Relaxed structures from a DFT study of these cases:
- the Ti-Ti pair (Ti on Al's site) in NiAl (Pm-3m); CsCl type structure, 108-site supercell
- Ti on Al's site in NiAl (Pm-3m); CsCl type structure, 108-site supercell

They can include metastable forms, forms that only their symmetry keeps from distorting, and reference structures, such as a clean host or a free molecule. Many lattices were held, and may come from another functional. Learned potentials proposed many of the starting structures, and made any amorphous part.

A supercell with Ti in place of Al and Ti in place of Al (52 Al, 54 Ni and 2 Ti atoms), relaxed in r2SCAN:
108
Lattice="8.5863 0 8.5863 0 8.5863 8.5863 -8.5863 0 8.5863" pbc="T T T"
Al -1.431 1.431 4.291
Al 1.431 1.431 4.296
Ni 0.006 2.869 5.72
Ni 2.858 2.867 5.733
Ni 0 5.724 5.728
Ti -4.293 1.431 7.112
Al -1.411 1.431 7.156
Al 1.428 1.431 7.156
Al 4.293 1.431 7.15
Al -1.429 4.295 7.154
Al 1.433 4.291 7.157
Ni -5.714 0.01 8.586
Ni -2.872 0.01 8.586
Ni 2.871 0.009 8.586
Ni 5.715 0.009 8.586
Ni -5.714 2.852 8.586
Ni -2.872 2.852 8.586
Ni 0.014 2.873 8.586
Ni 2.871 2.853 8.586
Ni 5.715 2.853 8.586
Ni 0 5.724 8.586
Ni 2.851 5.71 8.586
Al -7.176 1.431 10.017
Al -1.411 1.431 10.017
Al 1.428 1.431 10.016
Al 4.293 1.431 10.023
Al 7.158 1.431 10.016
Al -4.293 4.314 10.017
Al -1.429 4.295 10.018
Al 1.433 4.291 10.016
Al 4.293 4.296 10.016
Al -1.433 7.157 10.016
Al 1.429 7.153 10.018
Ti -4.293 1.431 10.06
Ni 2.858 2.867 11.44
Ni 5.729 2.867 11.44
Ni 0 5.724 11.445
Ni -2.858 8.582 11.44
Ni -5.735 2.873 11.461
Ni -2.852 2.873 11.461
Ni 0.006 2.869 11.453
Ni 8.581 2.869 11.453
Ni -2.855 5.73 11.453
Ni 2.855 5.719 11.453
Ni 5.732 5.719 11.453
Ni -0.006 8.579 11.453
Ni 2.852 8.576 11.461
Al -4.293 1.431 12.907
Al -1.431 1.431 12.882
Al 1.431 1.431 12.877
Al 4.293 1.431 12.852
Al -7.161 4.299 12.885
Al -4.293 4.293 12.882
Al -1.425 4.299 12.885
Al 1.425 4.299 12.874
Al 4.293 4.293 12.877
Al 7.161 4.299 12.874
Al -1.425 7.149 12.874
Al 1.425 7.149 12.885
Al -4.293 7.155 12.877
Al 4.293 7.155 12.882
Ni -2.858 2.867 14.319
Ni -0.006 2.869 14.306
Ni 2.852 2.873 14.298
Ni 5.735 2.873 14.298
Ni -5.732 5.719 14.306
Ni -2.855 5.719 14.306
Ni 0 5.724 14.314
Ni 2.855 5.73 14.306
Ni 5.732 5.73 14.306
Ni -2.852 8.576 14.298
Ni 0.006 8.579 14.306
Ni 2.858 8.582 14.319
Ni 5.729 8.582 14.319
Al -1.428 1.431 15.743
Al 1.411 1.431 15.742
Al -4.293 4.296 15.743
Al -1.433 4.291 15.743
Al 1.429 4.295 15.741
Al 4.293 4.314 15.742
Al -4.293 7.135 15.742
Al -7.158 7.153 15.741
Al -1.429 7.153 15.741
Al 1.433 7.157 15.743
Al 4.293 7.153 15.743
Al 7.153 7.157 15.743
Ni -0.014 2.873 17.173
Ni -2.851 5.71 17.173
Ni 0 5.724 17.173
Ni 2.851 5.738 17.173
Ni 5.735 5.738 17.173
Ni 0.014 8.575 17.173
Ni 8.572 8.575 17.173
Al -1.433 4.291 18.602
Al 1.429 4.295 18.605
Al -4.293 7.135 18.603
Al -1.429 7.153 18.605
Al 1.433 7.157 18.602
Al 4.293 7.153 18.603
Ni 0 5.724 20.031
Ni 2.855 5.73 20.039
Ni -2.852 8.576 20.047
Ni 0.006 8.579 20.039
Ni 2.858 8.582 20.026
Al -1.425 7.149 21.471
Al 1.425 7.149 21.46
Ni -0.006 8.579 22.893
Ni 2.852 8.576 22.885

A supercell with Ti in place of Al and Ti in place of Al (52 Al, 54 Ni and 2 Ti atoms), relaxed in r2SCAN:
108
Lattice="8.5863 0 8.5863 0 8.5863 8.5863 -8.5863 0 8.5863" pbc="T T T"
Ni -0.007 0.008 2.87
Ni 2.851 -0.001 2.871
Ni -0.001 2.861 2.861
Al -1.434 1.431 4.294
Al 1.428 1.437 4.301
Ni -2.851 0.001 5.715
Ni 2.86 0.01 5.735
Ni 5.726 0.01 5.735
Ni 0.005 2.869 5.717
Ni 2.869 2.859 5.728
Ni -0.001 5.726 5.726
Al 1.428 4.285 7.15
Ti -4.293 1.43 7.157
Al -1.408 1.435 7.151
Al 1.426 1.431 7.155
Al 4.293 1.429 7.158
Al -1.434 4.292 7.155
Ni -5.738 0 8.586
Ni -2.849 0 8.586
Ni 0.013 0 8.586
Ni 2.868 0 8.586
Ni 5.718 0 8.586
Ni 8.574 0 8.586
Ni -2.851 2.871 8.586
Ni 0.007 2.87 8.594
Ni 2.86 2.851 8.576
Ni 5.726 2.851 8.576
Ni -2.86 5.735 8.596
Ni -0.007 5.716 8.578
Ni 2.851 5.715 8.587
Al -7.155 1.43 10.017
Al -4.293 1.449 10.035
Al -1.431 1.43 10.017
Al 1.435 1.429 10.015
Al 4.293 1.436 10.022
Al 7.151 1.429 10.015
Al -4.293 4.287 10.017
Al -1.428 4.301 10.023
Al 1.434 4.294 10.017
Al 4.293 4.272 10.015
Al -1.426 7.155 10.018
Al 1.408 7.151 10.022
Ni 0.001 2.861 11.447
Ni 2.85 2.861 11.448
Ni 5.737 2.861 11.448
Ni -5.717 5.728 11.445
Ni -2.869 5.728 11.445
Ni -2.86 8.576 11.438
Ni -2.851 -0.001 11.458
Ni 0.007 0.008 11.456
Ni -5.738 2.874 11.46
Ni -2.848 2.874 11.46
Ni -0.005 5.717 11.455
Ni 2.861 5.723 11.45
Ni 5.725 5.723 11.45
Al -4.293 1.431 12.874
Al -1.428 1.437 12.888
Al 1.434 1.431 12.88
Al 4.293 1.429 12.859
Al -7.155 4.293 12.88
Al -4.293 4.293 12.88
Al -1.432 4.293 12.88
Al 1.424 4.293 12.88
Al 4.293 4.293 12.88
Al 7.163 4.293 12.88
Al -1.428 7.15 12.871
Al -4.293 7.156 12.885
Al 1.434 7.155 12.879
Al 4.293 7.158 12.9
Ni 2.851 0.001 14.302
Ni -2.869 2.859 14.314
Ni -0.005 2.869 14.304
Ni 2.861 2.864 14.309
Ni 5.725 2.864 14.309
Ni -5.738 5.713 14.299
Ni -2.848 5.713 14.299
Ni 0.001 5.726 14.312
Ni 2.85 5.725 14.311
Ni 5.737 5.725 14.311
Ni 0.007 8.578 14.303
Al -1.426 1.431 15.741
Al 1.408 1.435 15.737
Al -4.293 4.299 15.742
Al -1.428 4.285 15.736
Al 1.434 4.292 15.742
Al 4.293 4.314 15.744
Al -4.293 7.137 15.724
Al -7.155 7.156 15.742
Al -1.431 7.156 15.742
Al 1.435 7.157 15.744
Al 4.293 7.151 15.737
Al 7.151 7.157 15.744
Ni -0.007 2.87 17.181
Ni 2.851 2.871 17.172
Ni -2.851 5.715 17.173
Ni 0.007 5.716 17.165
Ni 2.86 5.735 17.183
Al -1.434 4.294 18.604
Al 1.428 4.301 18.61
Ti -4.293 7.157 18.602
Al -1.408 7.151 18.608
Al 1.426 7.155 18.604
Al 4.293 7.158 18.601
Ni 0.005 5.717 20.042
Ni 2.86 8.576 20.024
Al 1.428 7.15 21.458
Al -1.434 7.155 21.465
Ni -0.007 8.578 22.889

A supercell with Ti in place of Al and Ti in place of Al (52 Al, 54 Ni and 2 Ti atoms), relaxed in r2SCAN:
108
Lattice="8.5863 0 8.5863 0 8.5863 8.5863 -8.5863 0 8.5863" pbc="T T T"
Ni 0.001 -0.001 0
Ni -2.862 -0.001 2.863
Ni 0.006 0.009 2.868
Al -1.432 1.433 4.292
Al 1.433 1.431 4.295
Ni 2.868 0.005 5.73
Ni 5.722 0.002 5.727
Ni 0.012 2.862 5.713
Ni 2.865 2.86 5.727
Ti -4.304 1.42 7.145
Al -1.433 4.291 7.138
Al -1.414 1.433 7.157
Al 1.431 1.426 7.151
Al 4.294 1.432 7.156
Al 1.432 4.291 7.156
Ni 2.865 0.002 8.584
Ni 5.714 0.009 8.576
Ni -2.862 2.862 8.586
Ni 0.01 2.866 8.591
Ni 2.871 2.852 8.576
Ni 5.724 2.862 8.586
Ni -2.858 5.734 8.591
Ni 0.005 5.729 8.58
Ni 2.861 5.725 8.586
Al -7.157 1.433 10.017
Al -4.291 1.433 10.035
Al -1.433 1.414 10.015
Al 1.432 1.432 10.015
Al 4.295 1.433 10.021
Al 7.153 1.427 10.016
Al -4.31 4.291 10.015
Ti -1.42 4.304 10.028
Al 1.453 4.293 10.017
Al 4.289 4.291 10.016
Al 1.425 7.149 10.023
Al -1.431 7.177 10.017
Ni 2.861 2.862 11.449
Ni 5.734 2.872 11.439
Ni -5.736 2.862 11.46
Ni -2.858 2.866 11.459
Ni 0.005 2.856 11.454
Ni -2.868 5.729 11.454
Ni 0.007 5.732 11.456
Ni 2.871 5.73 11.455
Ni 2.857 8.581 11.452
Al -4.298 1.426 12.879
Al -1.433 1.432 12.881
Al 1.437 1.425 12.886
Al 4.293 1.431 12.858
Al -7.157 4.293 12.877
Al -4.293 4.291 12.881
Al -1.431 4.293 12.901
Al 1.425 4.299 12.873
Al 4.296 4.293 12.878
Al 7.16 4.298 12.88
Al -1.425 7.149 12.873
Al -4.299 7.161 12.886
Al 1.44 7.164 12.888
Al 4.293 7.157 12.882
Ni -2.872 2.852 14.32
Ni 0.001 2.862 14.31
Ni 2.857 2.868 14.305
Ni 5.72 2.858 14.3
Ni -5.73 5.715 14.304
Ni -2.862 5.725 14.31
Ni 0.006 5.73 14.32
Ni 2.857 5.728 14.305
Ni 5.724 5.736 14.299
Ni -2.856 8.581 14.305
Ni 0.003 8.581 14.305
Al -1.427 1.433 15.743
Al 1.409 1.431 15.742
Al -4.291 4.297 15.743
Al -1.433 4.291 15.738
Al 1.43 4.293 15.744
Al 4.295 4.31 15.744
Al -4.293 7.133 15.742
Al -7.149 7.161 15.736
Al -1.432 7.154 15.744
Al 1.433 7.157 15.742
Al 4.288 7.155 15.737
Al 7.153 7.157 15.742
Ni -0.009 2.872 17.183
Ni 2.852 2.858 17.168
Ni -2.852 5.715 17.183
Ni -0.002 5.722 17.175
Ni 2.851 5.736 17.173
Ni -5.729 8.581 17.179
Ni -2.866 8.576 17.168
Ni 0.012 8.575 17.173
Al -1.432 4.292 18.603
Al 1.431 4.298 18.608
Al -4.291 7.154 18.603
Al -1.426 7.156 18.608
Al 1.429 7.153 18.604
Al 4.294 7.157 18.601
Ni -0.002 2.864 20.032
Ni -2.86 5.722 20.032
Ni -0.005 5.719 20.029
Ni 2.859 5.729 20.04
Ni -2.862 8.575 20.046
Ni 0.005 8.583 20.04
Ni 2.856 8.58 20.026
Al 1.423 7.147 21.457
Al -1.431 7.153 21.464
Ni 0.005 5.729 22.893
Ni -0.009 8.58 22.891
Ni 2.855 8.579 22.889
